Relaxed structures: P63/mmc TaS2(0001) on Pm-3m MgAu(111)

13 cells of TaS2(0001) on 7 of MgAu(111), with [52-70] along [2-31]; the film is strained by +1.6% and +1.6% in the plane and −1.1% along its normal. The learned potential PET-MAD placed the film on the substrate, for up to three pairs of terminations. DFT then relaxed up to 6 Å on each side of the interface, with the rest of the substrate held and the rest of the film rigid, and the same atoms of each slab alone.

The interface (49 Au, 49 Mg, 52 S and 26 Ta atoms), relaxed in r2SCAN+rVV10:
176
Lattice="-2.3004 11.9534 0 -9.2018 -7.969 0 0 0 36" pbc="T T F"
Au -9.2 -2.658 6.522
Au -4.6 -2.658 6.522
Au -6.9 1.326 6.522
Au -2.299 1.326 6.522
Au -9.2 5.311 6.522
Au -4.6 5.311 6.522
Au -2.299 9.295 6.522
Mg -6.9 -3.985 7.138
Mg -9.201 -0.001 7.138
Mg -4.6 -0.001 7.138
Mg -11.501 3.984 7.138
Mg -6.9 3.984 7.138
Mg -2.299 3.984 7.138
Mg -4.6 7.968 7.138
Au -9.201 -5.312 7.995
Au -6.901 -1.328 7.995
Au -2.3 -1.328 7.995
Au -9.201 2.657 7.995
Au -4.6 2.657 7.995
Au -6.901 6.641 7.995
Au -2.3 6.641 7.995
Mg -9.201 -2.656 9.127
Mg -4.601 -2.656 9.127
Mg -6.901 1.328 9.127
Mg -2.3 1.328 9.127
Mg -9.201 5.313 9.127
Mg -4.601 5.313 9.127
Mg -2.3 9.297 9.127
Au -6.901 -3.985 10.003
Au -9.202 -0.001 10.003
Au -4.601 -0.001 10.003
Au 0 -0.001 10.003
Au -6.901 3.984 10.003
Au -2.3 3.984 10.003
Au -4.601 7.968 10.003
Mg -9.201 -5.313 10.901
Mg -6.9 -1.328 10.901
Mg -2.3 -1.328 10.901
Mg -9.201 2.656 10.901
Mg -4.6 2.656 10.901
Mg -6.9 6.641 10.901
Mg -2.3 6.641 10.901
Au -9.202 -2.656 11.875
Au -4.601 -2.656 11.875
Au -6.901 1.328 11.875
Au -2.3 1.328 11.875
Au -9.202 5.313 11.875
Au -4.601 5.313 11.875
Au -2.3 9.297 11.875
Mg -6.901 -3.984 12.814
Mg -9.202 0 12.814
Mg -4.601 0 12.814
Mg 0 0 12.814
Mg -6.901 3.985 12.814
Mg -2.3 3.984 12.814
Mg -4.601 7.969 12.814
Au -9.191 -5.311 13.731
Au -6.907 -1.33 13.74
Au -2.301 -1.323 13.795
Au -9.207 2.667 13.755
Au -4.596 2.651 13.755
Au -6.906 6.633 13.802
Au -2.291 6.647 13.803
Mg -9.189 -2.644 14.63
Mg -4.607 -2.64 14.631
Mg -6.901 1.331 14.555
Mg -2.289 1.334 14.626
Mg -9.193 5.303 14.645
Mg -4.596 5.293 14.635
Mg -2.276 9.31 14.646
Au -4.588 7.956 15.54
Au -6.846 -4.013 15.715
Au -9.169 0.003 15.748
Au -4.57 -0.008 15.737
Au -2.272 4.006 15.721
Au -6.87 3.958 15.755
Au -2.295 11.928 15.762
Mg -9.173 -5.308 16.472
Mg -6.883 -1.358 16.545
Mg -2.311 -1.33 16.626
Mg -9.194 2.676 16.581
Mg -4.541 2.651 16.567
Mg -6.878 6.593 16.637
Mg -2.261 6.67 16.636
Au -6.863 1.317 17.183
Au -9.179 -2.652 17.316
Au -4.606 -2.68 17.32
Au -2.265 1.323 17.307
Au -9.197 5.324 17.343
Au -4.551 5.293 17.323
Au -2.279 9.324 17.337
Mg -4.592 7.969 18.235
Mg -9.181 -7.686 18.638
Mg -7.071 -4.028 18.568
Mg -8.871 0.136 18.637
Mg -4.849 0.105 18.634
Mg -6.848 3.638 18.632
Mg -2.063 3.813 18.568
S -7 -0.709 20.347
S -7.556 -6.494 20.396
S -8.951 -3.455 20.388
S -3.606 -1.011 20.444
S -1.678 1.793 20.384
S -5.039 2.115 20.351
S -8.461 2.4 20.351
S -5.559 -3.759 20.467
S -10.423 -0.39 20.451
S -3.127 4.884 20.465
S -6.473 5.207 20.458
S -2.609 10.64 20.46
S -4.532 7.905 20.587
Ta -9.131 -5.372 21.986
Ta -7.179 -2.617 21.979
Ta -1.884 -0.145 22.004
Ta -5.242 0.154 21.953
Ta -8.588 0.443 21.955
Ta -3.292 2.906 21.977
Ta -6.663 3.197 21.957
Ta -10.019 3.506 21.984
Ta -1.321 5.649 22.005
Ta -8.089 6.253 22.012
Ta -3.843 -2.902 22.056
Ta -4.713 5.937 22.063
Ta -2.734 8.731 22.059
S -7.561 -6.506 23.49
S -5.621 -3.739 23.518
S -8.937 -3.432 23.489
S -3.664 -0.935 23.509
S -7.003 -0.661 23.46
S -10.331 -0.371 23.511
S -1.706 1.801 23.484
S -5.071 2.089 23.459
S -8.419 2.381 23.46
S -3.095 4.831 23.518
S -6.507 5.123 23.516
S -2.584 10.696 23.517
S -4.536 7.916 23.557
S -9.318 -7.296 26.455
S -7.371 -4.537 26.455
S -5.425 -1.779 26.455
S -8.787 -1.472 26.455
S -3.478 0.98 26.455
S -6.84 1.286 26.455
S -10.203 1.592 26.455
S -1.532 3.738 26.455
S -4.894 4.044 26.455
S -8.256 4.351 26.455
S -2.947 6.803 26.455
S -6.309 7.109 26.455
S -4.363 9.868 26.455
Ta -9.139 -5.357 27.982
Ta -3.83 -2.905 27.982
Ta -7.192 -2.599 27.982
Ta -1.883 -0.147 27.982
Ta -5.245 0.16 27.982
Ta -8.608 0.466 27.982
Ta -3.299 2.918 27.982
Ta -6.661 3.225 27.982
Ta -10.023 3.531 27.982
Ta -1.352 5.677 27.982
Ta -4.715 5.983 27.982
Ta -8.077 6.29 27.982
Ta -2.768 8.742 27.982
S -9.315 -7.302 29.524
S -7.369 -4.544 29.524
S -5.422 -1.785 29.524
S -8.784 -1.479 29.524
S -3.475 0.973 29.524
S -6.838 1.28 29.524
S -10.2 1.586 29.524
S -1.529 3.732 29.524
S -4.891 4.038 29.524
S -8.253 4.345 29.524
S -2.945 6.797 29.524
S -6.307 7.103 29.524
S -4.36 9.862 29.524

The strained slab of P63/mmc TaS2(0001) alone (52 S and 26 Ta atoms), relaxed in r2SCAN+rVV10:
78
Lattice="-2.3004 11.9534 0 -9.2018 -7.969 0 0 0 22.4" pbc="T T F"
S -7.53 -6.51 6.636
S -5.582 -3.752 6.636
S -8.945 -3.444 6.636
S -3.636 -0.993 6.635
S -6.998 -0.686 6.636
S -10.36 -0.38 6.636
S -1.689 1.765 6.636
S -5.052 2.072 6.636
S -8.414 2.378 6.636
S -3.106 4.83 6.636
S -6.467 5.137 6.636
S -4.521 7.896 6.636
S -2.575 10.654 6.637
Ta -9.127 -5.379 8.177
Ta -3.817 -2.927 8.177
Ta -7.179 -2.622 8.177
Ta -1.873 -0.171 8.177
Ta -5.232 0.136 8.177
Ta -8.597 0.443 8.177
Ta -3.287 2.894 8.177
Ta -6.65 3.202 8.177
Ta -10.01 3.507 8.177
Ta -1.341 5.653 8.177
Ta -4.702 5.96 8.177
Ta -8.066 6.266 8.177
Ta -2.756 8.718 8.177
S -7.53 -6.509 9.711
S -5.583 -3.75 9.711
S -8.945 -3.443 9.711
S -3.637 -0.992 9.712
S -6.998 -0.685 9.711
S -10.361 -0.379 9.712
S -1.689 1.767 9.711
S -5.052 2.074 9.711
S -8.414 2.379 9.712
S -3.106 4.831 9.711
S -6.467 5.139 9.711
S -4.521 7.897 9.711
S -2.575 10.656 9.711
S -9.322 -7.303 12.688
S -7.375 -4.545 12.688
S -5.429 -1.786 12.688
S -8.791 -1.48 12.688
S -3.482 0.972 12.688
S -6.844 1.279 12.688
S -10.206 1.585 12.688
S -1.536 3.731 12.688
S -4.898 4.037 12.688
S -8.26 4.343 12.688
S -2.951 6.795 12.688
S -6.313 7.102 12.688
S -4.367 9.86 12.688
Ta -9.142 -5.365 14.215
Ta -3.834 -2.913 14.215
Ta -7.196 -2.606 14.215
Ta -1.887 -0.154 14.215
Ta -5.249 0.152 14.215
Ta -8.612 0.459 14.215
Ta -3.303 2.911 14.215
Ta -6.665 3.217 14.215
Ta -10.027 3.524 14.215
Ta -1.356 5.669 14.215
Ta -4.719 5.976 14.215
Ta -8.081 6.282 14.215
Ta -2.772 8.734 14.215
S -9.319 -7.31 15.757
S -7.373 -4.551 15.757
S -5.426 -1.793 15.757
S -8.788 -1.486 15.757
S -3.479 0.966 15.757
S -6.842 1.272 15.757
S -10.204 1.579 15.757
S -1.533 3.724 15.757
S -4.895 4.031 15.757
S -8.257 4.337 15.757
S -2.949 6.789 15.757
S -6.311 7.096 15.757
S -4.364 9.854 15.757

The interface (49 Au, 49 Mg, 52 S and 26 Ta atoms), relaxed in r2SCAN+rVV10:
176
Lattice="-2.3004 11.9534 0 -9.2018 -7.969 0 0 0 38.4" pbc="T T F"
Mg -9.202 -5.313 7.621
Mg -6.902 -1.329 7.621
Mg -2.301 -1.329 7.621
Mg -9.202 2.656 7.621
Mg -4.602 2.656 7.621
Mg -6.902 6.64 7.621
Mg -2.301 6.64 7.621
Au -9.2 -2.657 8.483
Au -4.599 -2.657 8.483
Au -6.899 1.327 8.483
Au -2.298 1.327 8.483
Au -9.2 5.312 8.483
Au -4.599 5.312 8.483
Au -2.298 9.296 8.483
Mg -6.902 -3.985 9.372
Mg -9.202 0 9.372
Mg -4.602 0 9.372
Mg -0.001 0 9.372
Mg -6.902 3.984 9.372
Mg -2.301 3.984 9.372
Mg -4.601 7.968 9.372
Au -9.203 -5.314 10.412
Au -6.903 -1.33 10.412
Au -2.302 -1.33 10.412
Au -9.203 2.655 10.412
Au -4.602 2.655 10.412
Au -6.903 6.639 10.412
Au -2.302 6.639 10.412
Mg -9.201 -2.657 11.294
Mg -4.6 -2.657 11.294
Mg -6.9 1.327 11.294
Mg -2.299 1.327 11.294
Mg -9.201 5.312 11.294
Mg -4.6 5.312 11.294
Mg -2.299 9.296 11.294
Au -6.902 -3.986 12.226
Au -9.203 -0.001 12.226
Au -4.602 -0.001 12.226
Au -0.001 -0.001 12.226
Au -6.902 3.983 12.226
Au -2.302 3.983 12.226
Au -4.602 7.968 12.226
Mg -9.202 -5.313 13.186
Mg -6.901 -1.328 13.186
Mg -2.3 -1.328 13.186
Mg -9.202 2.656 13.186
Mg -4.601 2.656 13.186
Mg -6.901 6.641 13.186
Mg -2.3 6.641 13.186
Au -9.202 -2.656 14.125
Au -4.601 -2.656 14.125
Au -6.901 1.328 14.125
Au -2.3 1.328 14.125
Au -9.202 5.313 14.125
Au -4.601 5.313 14.125
Au -2.3 9.297 14.125
Mg -9.194 0.006 15.049
Mg -9.197 -7.963 15.053
Mg -6.888 -3.975 15.097
Mg -4.615 0.005 15.102
Mg -6.885 4.019 15.101
Mg -2.274 3.979 15.103
Mg -4.585 7.978 15.059
Au -9.181 2.69 15.942
Au -9.163 -5.353 16.009
Au -6.939 -1.304 16.015
Au -2.302 -1.311 15.96
Au -4.589 2.676 15.963
Au -2.259 6.641 15.976
Au -6.835 6.698 16.026
Mg -2.297 9.312 16.824
Mg -9.222 -2.713 16.924
Mg -4.631 -2.566 16.921
Mg -6.875 1.38 16.869
Mg -2.328 1.361 16.868
Mg -4.566 5.299 16.876
Mg -9.12 5.351 16.903
Au -9.193 -7.916 17.866
Au -9.176 -0.014 17.854
Au -4.627 8.001 17.877
Au -6.883 -3.943 17.962
Au -4.624 0.162 18.038
Au -2.362 3.937 18.048
Au -6.793 4.007 18.027
Mg -9.207 2.628 18.8
Mg -2.31 -1.291 18.858
Mg -2.284 6.706 18.9
Mg -9.125 -5.259 19.085
Mg -6.893 -1.333 19.073
Mg -6.98 6.684 19.105
Au -2.244 1.338 19.434
Au -6.945 1.364 19.436
Au -4.589 5.45 19.434
Au -2.323 9.361 19.384
Au -9.263 -2.598 19.518
Au -4.548 -2.594 19.514
Au -9.209 5.191 19.482
Mg -4.585 2.739 19.903
S -8.714 -4.707 21.682
S -3.322 -2.178 21.722
S -6.743 -1.857 21.675
S -10.151 -1.587 21.724
S -4.237 6.642 21.749
S -7.571 6.952 21.684
S -1.453 0.55 21.754
S -4.781 0.877 21.766
S -8.13 1.192 21.754
S -2.859 3.596 21.767
S -6.176 3.893 21.767
S -9.545 4.179 21.757
S -2.299 9.436 21.796
Ta -7.081 -5.791 23.247
Ta -5.136 -3.022 23.225
Ta -8.509 -2.726 23.228
Ta -3.204 -0.262 23.311
Ta -6.557 0.039 23.296
Ta -9.894 0.331 23.291
Ta -1.251 2.483 23.301
Ta -7.951 3.106 23.325
Ta -11.34 3.43 23.294
Ta -2.668 5.536 23.315
Ta -6.014 5.848 23.298
Ta -4.088 8.6 23.287
Ta -4.604 2.796 23.361
S -6.734 -1.937 24.743
S -7.623 6.999 24.748
S -8.655 -4.657 24.753
S -3.387 -2.233 24.779
S -10.069 -1.618 24.782
S -1.423 0.54 24.816
S -4.795 0.831 24.835
S -8.143 1.15 24.816
S -2.817 3.602 24.842
S -6.197 3.93 24.845
S -9.561 4.241 24.798
S -4.251 6.674 24.812
S -2.303 9.427 24.791
S -8.851 -6.602 27.75
S -6.904 -3.843 27.75
S -4.957 -1.085 27.75
S -8.32 -0.779 27.75
S -3.011 1.673 27.75
S -6.373 1.98 27.75
S -9.735 2.286 27.75
S -1.064 4.432 27.75
S -4.427 4.738 27.75
S -7.789 5.045 27.75
S -2.48 7.497 27.75
S -5.842 7.803 27.75
S -3.896 10.562 27.75
Ta -7.082 -5.788 29.277
Ta -5.135 -3.029 29.277
Ta -8.498 -2.723 29.277
Ta -3.189 -0.271 29.277
Ta -6.551 0.036 29.277
Ta -9.913 0.342 29.277
Ta -1.242 2.488 29.277
Ta -4.604 2.794 29.277
Ta -7.967 3.101 29.277
Ta -11.329 3.407 29.277
Ta -2.658 5.553 29.277
Ta -6.02 5.859 29.277
Ta -4.074 8.618 29.277
S -8.855 -6.607 30.82
S -6.908 -3.849 30.82
S -4.962 -1.09 30.82
S -8.324 -0.784 30.82
S -3.015 1.668 30.82
S -6.377 1.974 30.82
S -9.739 2.281 30.82
S -1.069 4.426 30.82
S -4.431 4.733 30.82
S -7.793 5.039 30.82
S -2.484 7.492 30.82
S -5.846 7.798 30.82
S -3.9 10.557 30.82
